Relaxed structures: P-3m1 Ta2C(0001) on P4/nmm NaMgAs(101)

17 cells of Ta2C(0001) on 4 of NaMgAs(101), with [5-4-10] along [10-1]; the film is strained by +3.0% and −0.5% in the plane and −0.7% along its normal. The learned potential PET-MAD placed the film on the substrate, for up to three pairs of terminations. DFT then relaxed up to 6 Å on each side of the interface, with the rest of the substrate held and the rest of the film rigid, and the same atoms of each slab alone.

The interface (40 As, 51 C, 40 Mg, 40 Na and 102 Ta atoms), relaxed in r2SCAN+rVV10:
273
Lattice="0 8.321 0 -17.4615 0 0 0 0 44.8" pbc="T T F"
Na -13.096 4.242 6.807
Na -8.731 4.242 6.807
Na -4.365 4.242 6.807
Na 0 4.242 6.807
Mg -17.459 7.5 7.039
Mg -13.094 7.5 7.039
Mg -8.729 7.5 7.039
Mg -4.363 7.5 7.039
As -15.275 6.188 7.592
As -10.91 6.188 7.592
As -6.544 6.188 7.592
As -2.179 6.188 7.592
As -17.459 1.614 8.025
As -13.094 1.614 8.025
As -8.729 1.614 8.025
As -4.363 1.614 8.025
Mg -15.278 0.341 8.773
Mg -10.912 0.341 8.773
Mg -6.547 0.341 8.773
Mg -2.182 0.341 8.773
Na -15.278 3.693 9.346
Na -10.913 3.693 9.346
Na -6.548 3.693 9.346
Na -2.182 3.693 9.346
Na -17.458 6.463 10.215
Na -13.092 6.463 10.215
Na -8.727 6.463 10.215
Na -4.362 6.463 10.215
Mg -13.095 1.432 10.664
Mg -8.73 1.432 10.664
Mg -4.364 1.432 10.664
Mg 0.001 1.432 10.664
As -15.277 0.135 11.477
As -10.911 0.135 11.477
As -6.546 0.135 11.477
As -2.181 0.135 11.477
As -13.096 3.909 11.695
As -8.731 3.909 11.695
As -4.365 3.909 11.695
As 0 3.909 11.695
Mg -15.279 2.596 12.504
Mg -10.913 2.596 12.504
Mg -6.548 2.596 12.504
Mg -2.183 2.596 12.504
Na -15.279 5.944 13.005
Na -10.913 5.944 13.005
Na -6.548 5.944 13.005
Na -2.183 5.944 13.005
Na -13.096 0.393 13.861
Na -8.731 0.393 13.861
Na -4.365 0.393 13.861
Na 0 0.393 13.861
Mg -13.096 3.741 14.362
Mg -8.731 3.741 14.362
Mg -4.365 3.741 14.362
Mg 0 3.741 14.362
As -15.279 2.427 15.171
As -10.913 2.427 15.171
As -6.548 2.427 15.171
As -2.183 2.427 15.171
As -13.096 6.199 15.411
As -8.731 6.199 15.411
As -4.365 6.199 15.411
As 0 6.199 15.411
Mg -15.279 4.886 16.22
Mg -10.913 4.886 16.22
Mg -6.548 4.886 16.22
Mg -2.183 4.886 16.22
Na -15.279 8.234 16.721
Na -10.913 8.234 16.721
Na -6.548 8.234 16.721
Na -2.183 8.234 16.721
Na -13.096 2.683 17.578
Na -8.731 2.683 17.578
Na -4.365 2.683 17.578
Na 0 2.683 17.578
Mg -13.096 6.031 18.079
Mg -8.731 6.031 18.079
Mg -4.365 6.031 18.079
Mg 0 6.031 18.079
As -15.249 4.695 18.878
As -10.926 4.719 18.873
As -6.532 4.71 18.894
As -8.738 0.143 19.014
As -0.009 0.117 19.041
As -2.208 4.73 18.995
As -4.326 0.185 19.157
As -13.216 0.212 19.261
Mg -2.16 7.285 19.801
Mg -10.979 7.214 19.906
Mg -6.48 7.255 19.956
Mg -15.424 7.132 20.11
Na -15.518 2.004 20.244
Na -10.782 2.051 20.208
Na -2.001 2.016 20.361
Na -6.643 2.057 20.393
Na -17.319 4.69 20.874
Na -8.7 4.933 21.047
Na -4.509 5.1 21.186
Na -12.549 4.682 21.475
Mg -8.853 8.315 21.693
Mg -13.261 8.124 21.976
As -17.386 2.409 22.462
As -8.967 2.458 22.549
As -6.823 6.879 22.518
As -10.994 7.075 22.491
Na -14.729 5.825 23.725
Na -6.779 4.251 23.81
Na -0.796 5.047 23.791
Mg -16.89 0.106 23.913
Na -10.006 4.855 23.867
Mg -10.822 1.013 23.985
Mg -4.921 7.48 24.016
Mg -7.369 1.121 24.091
Mg -1.842 2.002 24.149
Mg -15.456 2.723 24.162
As -13.877 0.258 24.55
As -4.605 1.993 24.5
As -12.715 3.548 24.532
As -2.249 7.545 24.511
Ta -4.102 0.048 26.529
Ta -12.377 1.518 26.493
Ta -9.225 2.005 26.491
Ta -3.125 3.022 26.543
Ta -0.027 3.446 26.522
Ta -2.099 5.871 26.547
Ta -13.364 6.898 26.535
Ta -10.268 7.351 26.527
Ta -1.031 0.498 26.57
Ta -15.458 0.99 26.559
Ta -6.192 2.509 26.551
Ta -14.429 3.986 26.559
Ta -11.312 4.467 26.576
Ta -8.238 4.929 26.638
Ta -5.188 5.426 26.612
Ta -16.448 6.346 26.562
Ta -7.212 7.794 26.559
C -8.918 0.206 27.731
C -5.85 0.692 27.741
C -14.06 2.163 27.746
C -10.974 2.659 27.728
C -11.996 8.033 27.73
C -2.755 1.196 27.752
C -17.145 1.674 27.781
C -7.911 3.139 27.8
C -4.819 3.629 27.793
C -1.713 4.096 27.788
C -16.136 4.602 27.785
C -13.018 5.087 27.776
C -9.942 5.602 27.816
C -6.855 6.064 27.826
C -3.777 6.56 27.772
C -0.705 7.029 27.755
C -15.075 7.526 27.756
Ta -13.707 0.372 28.989
Ta -10.63 0.862 28.952
Ta -7.553 1.339 28.985
Ta -4.462 1.834 28.993
Ta -1.385 2.319 28.99
Ta -15.768 2.816 28.988
Ta -12.684 3.293 28.991
Ta -9.607 3.782 29.008
Ta -6.518 4.271 29.023
Ta -3.436 4.764 29.01
Ta -0.361 5.255 28.996
Ta -14.734 5.751 28.997
Ta -11.651 6.252 29
Ta -8.568 6.746 29.012
Ta -5.477 7.236 29.004
Ta -2.404 7.707 29.002
Ta -16.788 8.189 29.004
Ta -4.095 0.061 31.434
Ta -1.013 0.551 31.434
Ta -15.393 1.04 31.434
Ta -12.312 1.53 31.434
Ta -9.23 2.019 31.434
Ta -6.149 2.509 31.434
Ta -3.067 2.998 31.434
Ta -17.448 3.488 31.434
Ta -14.366 3.977 31.434
Ta -11.285 4.467 31.434
Ta -8.203 4.956 31.434
Ta -5.122 5.446 31.434
Ta -2.04 5.935 31.434
Ta -16.42 6.425 31.434
Ta -13.339 6.914 31.434
Ta -10.257 7.404 31.434
Ta -7.176 7.893 31.434
C -8.888 0.224 32.671
C -5.807 0.714 32.671
C -2.725 1.203 32.671
C -17.105 1.693 32.671
C -14.024 2.182 32.671
C -10.943 2.672 32.671
C -7.861 3.161 32.671
C -4.78 3.651 32.671
C -1.698 4.14 32.671
C -16.078 4.63 32.671
C -12.997 5.119 32.671
C -9.915 5.608 32.671
C -6.834 6.098 32.671
C -3.752 6.587 32.671
C -0.671 7.077 32.671
C -15.051 7.566 32.671
C -11.97 8.056 32.671
Ta -13.682 0.386 33.909
Ta -10.601 0.876 33.909
Ta -7.519 1.365 33.909
Ta -4.438 1.855 33.909
Ta -1.356 2.344 33.909
Ta -15.736 2.834 33.909
Ta -12.655 3.323 33.909
Ta -9.574 3.813 33.909
Ta -6.492 4.302 33.909
Ta -3.411 4.792 33.909
Ta -0.329 5.281 33.909
Ta -14.709 5.771 33.909
Ta -11.628 6.26 33.909
Ta -8.546 6.75 33.909
Ta -5.465 7.239 33.909
Ta -2.384 7.729 33.909
Ta -16.764 8.218 33.909
Ta -4.077 0.077 36.321
Ta -0.995 0.566 36.321
Ta -15.375 1.056 36.321
Ta -12.294 1.545 36.321
Ta -9.212 2.035 36.321
Ta -6.131 2.524 36.321
Ta -3.05 3.014 36.321
Ta -17.43 3.503 36.321
Ta -14.348 3.993 36.321
Ta -11.267 4.482 36.321
Ta -8.185 4.971 36.321
Ta -5.104 5.461 36.321
Ta -2.022 5.95 36.321
Ta -16.402 6.44 36.321
Ta -13.321 6.929 36.321
Ta -10.239 7.419 36.321
Ta -7.158 7.908 36.321
C -8.868 0.241 37.542
C -5.787 0.73 37.542
C -2.705 1.22 37.542
C -17.085 1.709 37.542
C -14.004 2.199 37.542
C -10.922 2.688 37.542
C -7.841 3.178 37.542
C -4.76 3.667 37.542
C -1.678 4.157 37.542
C -16.058 4.646 37.542
C -12.977 5.136 37.542
C -9.895 5.625 37.542
C -6.814 6.115 37.542
C -3.732 6.604 37.542
C -0.651 7.093 37.542
C -15.031 7.583 37.542
C -11.95 8.072 37.542
Ta -13.668 0.401 38.784
Ta -10.586 0.89 38.784
Ta -7.505 1.38 38.784
Ta -4.423 1.869 38.784
Ta -1.342 2.359 38.784
Ta -15.722 2.848 38.784
Ta -12.64 3.338 38.784
Ta -9.559 3.827 38.784
Ta -6.478 4.317 38.784
Ta -3.396 4.806 38.784
Ta -0.315 5.296 38.784
Ta -14.695 5.785 38.784
Ta -11.613 6.275 38.784
Ta -8.532 6.764 38.784
Ta -5.45 7.253 38.784
Ta -2.369 7.743 38.784
Ta -16.749 8.232 38.784

The strained slab of P-3m1 Ta2C(0001) alone (51 C and 102 Ta atoms), relaxed in r2SCAN+rVV10:
153
Lattice="0 8.321 0 -17.4615 0 0 0 0 25.6" pbc="T T F"
Ta -4.136 0.082 6.684
Ta -1.055 0.572 6.684
Ta -15.435 1.061 6.684
Ta -12.354 1.55 6.684
Ta -9.272 2.04 6.684
Ta -6.191 2.529 6.684
Ta -3.109 3.019 6.684
Ta -0.028 3.508 6.684
Ta -14.408 3.998 6.684
Ta -11.326 4.487 6.684
Ta -8.245 4.977 6.684
Ta -5.163 5.466 6.684
Ta -2.082 5.956 6.684
Ta -16.462 6.445 6.684
Ta -13.381 6.935 6.684
Ta -10.299 7.424 6.684
Ta -7.218 7.914 6.684
C -8.923 0.251 7.884
C -5.842 0.741 7.884
C -2.76 1.23 7.884
C -17.14 1.72 7.884
C -14.059 2.209 7.884
C -10.978 2.699 7.884
C -7.896 3.188 7.884
C -4.815 3.678 7.884
C -1.733 4.167 7.884
C -16.113 4.657 7.884
C -13.032 5.146 7.884
C -9.95 5.636 7.884
C -6.869 6.125 7.884
C -3.788 6.614 7.884
C -0.706 7.104 7.884
C -15.086 7.593 7.884
C -12.005 8.083 7.884
Ta -13.71 0.419 9.12
Ta -10.629 0.908 9.12
Ta -7.548 1.398 9.12
Ta -4.466 1.887 9.12
Ta -1.385 2.377 9.12
Ta -15.765 2.866 9.12
Ta -12.683 3.356 9.12
Ta -9.602 3.845 9.12
Ta -6.521 4.335 9.12
Ta -3.439 4.824 9.12
Ta -0.358 5.314 9.12
Ta -14.738 5.803 9.12
Ta -11.656 6.293 9.12
Ta -8.575 6.782 9.12
Ta -5.493 7.272 9.12
Ta -2.412 7.761 9.12
Ta -16.792 8.251 9.12
Ta -4.093 0.117 11.562
Ta -1.011 0.607 11.562
Ta -15.391 1.096 11.562
Ta -12.31 1.586 11.562
Ta -9.229 2.075 11.562
Ta -6.147 2.565 11.562
Ta -3.066 3.054 11.562
Ta -17.446 3.544 11.562
Ta -14.364 4.033 11.562
Ta -11.283 4.522 11.562
Ta -8.201 5.012 11.562
Ta -5.12 5.502 11.562
Ta -2.038 5.991 11.562
Ta -16.419 6.48 11.562
Ta -13.337 6.97 11.562
Ta -10.256 7.459 11.562
Ta -7.174 7.949 11.562
C -8.886 0.28 12.8
C -5.805 0.769 12.8
C -2.723 1.259 12.8
C -17.104 1.748 12.8
C -14.022 2.238 12.8
C -10.941 2.727 12.8
C -7.859 3.217 12.8
C -4.778 3.706 12.8
C -1.696 4.196 12.8
C -16.076 4.685 12.8
C -12.995 5.175 12.8
C -9.913 5.664 12.8
C -6.832 6.154 12.8
C -3.751 6.643 12.8
C -0.669 7.133 12.8
C -15.049 7.622 12.8
C -11.968 8.112 12.8
Ta -13.68 0.442 14.037
Ta -10.599 0.932 14.037
Ta -7.517 1.421 14.037
Ta -4.436 1.911 14.037
Ta -1.355 2.4 14.037
Ta -15.735 2.89 14.037
Ta -12.653 3.379 14.037
Ta -9.572 3.869 14.037
Ta -6.49 4.358 14.037
Ta -3.409 4.847 14.037
Ta -0.327 5.337 14.037
Ta -14.707 5.826 14.037
Ta -11.626 6.316 14.037
Ta -8.544 6.805 14.037
Ta -5.463 7.295 14.037
Ta -2.382 7.784 14.037
Ta -16.762 8.274 14.037
Ta -4.075 0.133 16.45
Ta -0.993 0.622 16.45
Ta -15.373 1.111 16.45
Ta -12.292 1.601 16.45
Ta -9.21 2.09 16.45
Ta -6.129 2.58 16.45
Ta -3.048 3.069 16.45
Ta -17.428 3.559 16.45
Ta -14.346 4.048 16.45
Ta -11.265 4.538 16.45
Ta -8.183 5.027 16.45
Ta -5.102 5.517 16.45
Ta -2.02 6.006 16.45
Ta -16.401 6.496 16.45
Ta -13.319 6.985 16.45
Ta -10.238 7.474 16.45
Ta -7.156 7.964 16.45
C -8.866 0.297 17.671
C -5.785 0.786 17.671
C -2.703 1.276 17.671
C -17.083 1.765 17.671
C -14.002 2.255 17.671
C -10.92 2.744 17.671
C -7.839 3.234 17.671
C -4.758 3.723 17.671
C -1.676 4.213 17.671
C -16.056 4.702 17.671
C -12.975 5.191 17.671
C -9.893 5.681 17.671
C -6.812 6.17 17.671
C -3.73 6.66 17.671
C -0.649 7.149 17.671
C -15.029 7.639 17.671
C -11.948 8.128 17.671
Ta -13.666 0.457 18.913
Ta -10.584 0.946 18.913
Ta -7.503 1.436 18.913
Ta -4.421 1.925 18.913
Ta -1.34 2.415 18.913
Ta -15.72 2.904 18.913
Ta -12.639 3.393 18.913
Ta -9.557 3.883 18.913
Ta -6.476 4.372 18.913
Ta -3.394 4.862 18.913
Ta -0.313 5.351 18.913
Ta -14.693 5.841 18.913
Ta -11.611 6.33 18.913
Ta -8.53 6.82 18.913
Ta -5.449 7.309 18.913
Ta -2.367 7.799 18.913
Ta -16.747 8.288 18.913
